Relaxed point defects in IrOs2O6 (Pbcn)

Each is one defect in a periodic cell, named by the atoms that it adds and removes. Nearby atoms may have rearranged, and its site needn't be the most stable one. Unless it was free, the lattice is the bulk crystal's, which may come from another functional.

One O vacancy (Ir16O95Os32), relaxed in r2SCAN:
143
Lattice="0 11.2567 0 0 -5.6283 -10.4496 -12.9715 0 0" pbc="T T T"
O -1.155 -3.449 -10.056
O -5.332 -0.631 -10.06
O -1.152 2.186 -10.066
O -5.327 4.99 -10.057
O -9.813 -3.488 -9.98
O -5.454 -3.462 -10.02
O -9.674 -0.668 -9.991
O -1.025 -0.649 -10.032
O -9.82 2.16 -10.007
O -5.452 2.163 -10.022
O -9.656 4.957 -9.991
O -1.027 4.972 -10.015
Os -4.338 -4.812 -9.162
Os -2.147 -1.995 -9.166
Os -4.334 0.816 -9.163
Os -8.642 -4.817 -9.109
Ir -0.006 -4.817 -9.127
Os -10.84 -2.015 -9.108
Ir -6.492 -2.002 -9.137
Ir -12.968 0.815 -9.148
Os -8.653 0.812 -9.125
Os -10.835 3.637 -9.113
Ir -6.487 3.621 -9.141
Os -2.136 3.634 -9.147
O -7.525 -3.463 -8.254
O -3.177 -3.472 -8.295
O -11.942 -0.651 -8.264
O -3.313 -0.657 -8.286
O -7.531 2.158 -8.267
O -3.165 2.155 -8.281
O -3.302 4.975 -8.289
O -11.837 -3.455 -8.206
O -7.671 -0.645 -8.222
O -11.823 2.193 -8.228
O -11.914 5.017 -8.219
O -7.636 4.994 -8.221
O -5.337 0.641 -7.453
O -1.129 3.452 -7.47
O -9.86 -2.187 -7.355
O -1.168 -2.157 -7.444
O -5.456 -2.145 -7.401
O -9.68 0.659 -7.391
O -1.024 0.667 -7.41
O -9.792 3.487 -7.382
O -5.458 3.465 -7.406
O -9.693 6.287 -7.362
O -5.333 6.271 -7.449
O -0.983 6.35 -7.356
Os -2.124 2.03 -6.551
Os -8.671 -0.834 -6.509
Os -4.336 -0.794 -6.545
Ir -0.001 -0.802 -6.53
Os -10.827 2.022 -6.513
Ir -6.498 2.001 -6.533
Os -8.632 4.823 -6.515
Os -4.344 4.823 -6.549
Os -10.922 7.548 -6.475
Ir -6.486 7.641 -6.527
Os -2.162 7.653 -6.55
Ir -12.837 4.999 -6.413
O -3.18 -2.132 -5.668
O -11.934 0.664 -5.653
O -3.301 0.681 -5.682
O -3.176 3.49 -5.689
O -3.322 6.309 -5.678
O -11.854 -2.209 -5.605
O -7.536 -2.169 -5.642
O -7.661 0.622 -5.628
O -11.767 3.518 -5.598
O -7.526 3.463 -5.648
O -7.637 6.264 -5.611
O -1.136 7.809 -4.867
O -9.672 -0.681 -4.768
O -5.337 -0.628 -4.831
O -1.033 -0.645 -4.797
O -9.794 2.146 -4.777
O -5.456 2.156 -4.798
O -1.126 2.195 -4.842
O -9.656 4.968 -4.77
O -5.337 4.993 -4.835
O -1.046 4.997 -4.819
O -9.849 7.718 -4.756
O -5.452 7.793 -4.794
Ir -12.929 6.406 -4.041
Os -10.84 -2.025 -3.907
Ir -6.486 -2.005 -3.915
Os -2.136 -2.01 -3.94
Ir -12.964 0.809 -3.918
Os -8.639 0.8 -3.903
Os -4.329 0.812 -3.938
Os -10.804 3.619 -3.887
Ir -6.49 3.618 -3.917
Os -2.144 3.628 -3.948
Os -8.635 6.439 -3.897
Os -4.34 6.438 -3.935
O -3.305 -0.671 -3.063
O -3.154 2.152 -3.069
O -11.942 4.968 -3.08
O -3.317 4.957 -3.067
O -3.164 7.769 -3.072
O -11.939 -0.661 -3.041
O -7.641 -0.638 -2.997
O -11.807 2.174 -2.996
O -7.522 2.153 -3.041
O -7.639 4.995 -2.994
O -11.821 7.772 -3.041
O -7.521 7.791 -3.038
O -5.323 0.633 -2.221
O -9.659 0.664 -2.158
O -1.029 0.655 -2.185
O -5.452 3.463 -2.184
O -1.15 3.453 -2.233
O -9.66 6.287 -2.162
O -5.335 6.263 -2.222
O -1.008 6.291 -2.193
O -9.8 9.105 -2.166
O -5.447 9.094 -2.183
O -1.139 9.072 -2.227
O -9.791 3.473 -2.145
Os -10.825 2 -1.278
Ir -6.489 2.002 -1.303
Os -2.141 2.008 -1.324
Ir -12.964 4.827 -1.326
Os -8.635 4.817 -1.278
Os -4.338 4.818 -1.324
Os -10.834 7.632 -1.301
Ir -6.488 7.636 -1.304
Os -2.13 7.623 -1.34
Ir -12.969 10.447 -1.303
Os -8.639 10.445 -1.285
Os -4.328 10.442 -1.32
O -3.307 0.666 -0.45
O -3.169 3.483 -0.455
O -3.31 6.298 -0.455
O -7.649 0.635 -0.376
O -11.944 0.652 -0.416
O -11.82 3.448 -0.388
O -7.522 3.465 -0.421
O -11.938 6.284 -0.437
O -7.648 6.27 -0.383
O -11.815 9.081 -0.388
O -7.52 9.097 -0.425
O -3.155 9.099 -0.443
